Relaxed crystal structures

Ta2V3C4 (C2/m), relaxed in r2SCAN:
{"group": "C2/m", "cell": {"a": 9.866, "b": 3.013, "c": 7.314, "beta": 118.23}, "sites": [["Ta", "4i", 0.4016, 0, 0.6081], ["V", "2a", 0, 0, 0], ["V", "4i", 0.2138, 0, 0.8181], ["C", "4i", 0.1985, 0, 0.2936], ["C", "4i", 0.3955, 0, 0.0952]]}
